Relaxed structures from a DFT study of OH adsorbed on Ni/Si-terminated NiSi(010) (axes b < a < c)

They can include metastable forms and reference structures, such as a clean host or a free molecule. Learned potentials proposed many of the starting structures, and made any amorphous part.

A slab (HNi40OSi40), relaxed in rev-vdW-DF2 with the first 32 atoms held:
82
Lattice="11.2008 0 0 -5.6004 10.3126 0 0 0 22.5" pbc="T T F"
Ni 1.742 0.04 6
Ni 7.342 0.04 6
Si -0.473 0.931 6
Si 5.128 0.931 6
Ni 1.058 2.618 6
Ni 6.659 2.618 6
Si 3.273 3.509 6
Si 8.873 3.509 6
Ni 1.742 5.196 6
Ni 7.343 5.196 6
Si -0.473 6.087 6
Si 5.128 6.087 6
Ni 1.058 7.774 6
Ni 6.659 7.774 6
Si -2.328 8.666 6
Si 3.273 8.666 6
Si 2.328 1.647 7.682
Si 7.928 1.647 7.682
Ni -1.058 2.538 7.682
Ni 4.542 2.538 7.682
Si 0.473 4.225 7.682
Si 6.073 4.225 7.682
Ni -1.742 5.117 7.682
Ni 3.858 5.117 7.682
Si -3.273 6.803 7.682
Si 2.328 6.803 7.682
Ni -1.058 7.695 7.682
Ni 4.542 7.695 7.682
Si 0.473 9.382 7.682
Si 6.073 9.382 7.682
Ni -1.742 10.273 7.682
Ni 3.858 10.273 7.682
Si -0.44 0.942 9.329
Si 8.866 3.528 9.337
Ni 1.757 5.199 9.341
Si -0.455 6.1 9.344
Si 5.138 6.089 9.339
Ni 6.657 7.783 9.347
Si 3.248 8.67 9.342
Ni 1.755 0.049 9.364
Ni 7.324 0.051 9.395
Si 5.114 0.949 9.371
Ni 1.076 2.632 9.357
Ni 6.647 2.628 9.365
Si 3.287 3.494 9.377
Ni 7.342 5.206 9.35
Ni 1.047 7.793 9.36
Si -2.328 8.676 9.359
Si 7.994 1.685 11.001
Ni -1.043 2.562 10.981
Si 0.485 4.241 11.03
Si 6.046 4.216 11.032
Ni -1.712 5.133 11.007
Ni 3.863 5.119 11.008
Si -3.278 6.785 11.034
Si 2.328 6.789 11.03
Ni -1.085 7.699 11.043
Ni 4.515 7.681 10.998
Si 6.036 9.363 11.013
Ni 3.884 10.282 10.975
Si 2.328 1.645 11.069
Ni 4.518 2.522 11.133
Si 0.433 9.377 11.068
Ni -1.722 10.287 11.069
Ni 7.396 0.103 12.48
Ni 6.74 2.675 12.544
Ni 1.679 0.057 12.55
Si -0.426 0.925 12.639
Ni 1.036 2.671 12.59
Ni 1.726 5.248 12.6
Ni 7.342 5.205 12.559
Ni 1.075 7.809 12.574
Ni 6.609 7.781 12.559
Si -2.492 8.635 12.617
Si 3.204 8.654 12.632
Si 3.172 3.532 12.692
Si 8.871 3.508 12.677
Si 5.188 6.033 12.666
Si -0.405 6.078 12.671
Si 5.264 0.942 12.761
O 4.693 0.713 14.305
H 3.726 0.666 14.42

A slab (HNi40OSi40), relaxed in rev-vdW-DF2 with the first 32 atoms held:
82
Lattice="11.2008 0 0 -5.6004 10.3126 0 0 0 22.5" pbc="T T F"
Ni 1.742 0.04 6
Ni 7.342 0.04 6
Si -0.473 0.931 6
Si 5.128 0.931 6
Ni 1.058 2.618 6
Ni 6.659 2.618 6
Si 3.273 3.509 6
Si 8.873 3.509 6
Ni 1.742 5.196 6
Ni 7.343 5.196 6
Si -0.473 6.087 6
Si 5.128 6.087 6
Ni 1.058 7.774 6
Ni 6.659 7.774 6
Si -2.328 8.666 6
Si 3.273 8.666 6
Si 2.328 1.647 7.682
Si 7.928 1.647 7.682
Ni -1.058 2.538 7.682
Ni 4.542 2.538 7.682
Si 0.473 4.225 7.682
Si 6.073 4.225 7.682
Ni -1.742 5.117 7.682
Ni 3.858 5.117 7.682
Si -3.273 6.803 7.682
Si 2.328 6.803 7.682
Ni -1.058 7.695 7.682
Ni 4.542 7.695 7.682
Si 0.473 9.382 7.682
Si 6.073 9.382 7.682
Ni -1.742 10.273 7.682
Ni 3.858 10.273 7.682
Si 5.14 0.953 9.335
Ni 1.045 2.625 9.343
Ni 6.664 2.634 9.349
Si 3.259 3.518 9.344
Si 8.868 3.512 9.344
Si -0.448 6.091 9.343
Si -2.358 8.674 9.332
Ni 7.358 0.046 9.368
Ni 1.728 0.051 9.36
Si -0.483 0.919 9.376
Ni 1.753 5.21 9.359
Ni 7.348 5.202 9.35
Si 5.133 6.099 9.357
Ni 1.076 7.789 9.391
Ni 6.647 7.787 9.362
Si 3.289 8.681 9.369
Si 7.953 1.642 11.037
Si 2.32 1.669 11.03
Ni -1.064 2.54 11.017
Ni 4.515 2.552 11.011
Si 0.47 4.212 11.028
Si 6.078 4.204 11.033
Ni -1.72 5.11 11.004
Ni 3.885 5.12 11.033
Si -3.246 6.792 11.026
Ni -1.087 7.7 10.976
Si 0.406 9.414 10.998
Ni -1.754 10.302 10.979
Si 2.364 6.798 11.066
Ni 4.524 7.704 11.069
Si 6.074 9.371 11.067
Ni 3.887 10.26 11.129
Ni 7.274 0.082 12.536
Ni 1.004 7.838 12.484
Ni 1.769 0.093 12.577
Ni 6.659 2.629 12.566
Ni 1.074 2.675 12.599
Ni 1.725 5.229 12.574
Ni 7.382 5.202 12.565
Si -0.405 6.08 12.63
Si 5.28 6.061 12.612
Ni 6.72 7.801 12.571
Si -2.365 8.665 12.649
Si 5.146 0.922 12.67
Si -0.364 0.954 12.679
Si 3.205 3.5 12.678
Si 8.809 3.455 12.681
Si 3.148 8.659 12.747
O 3.866 8.368 14.235
H 3.273 8.481 14.998
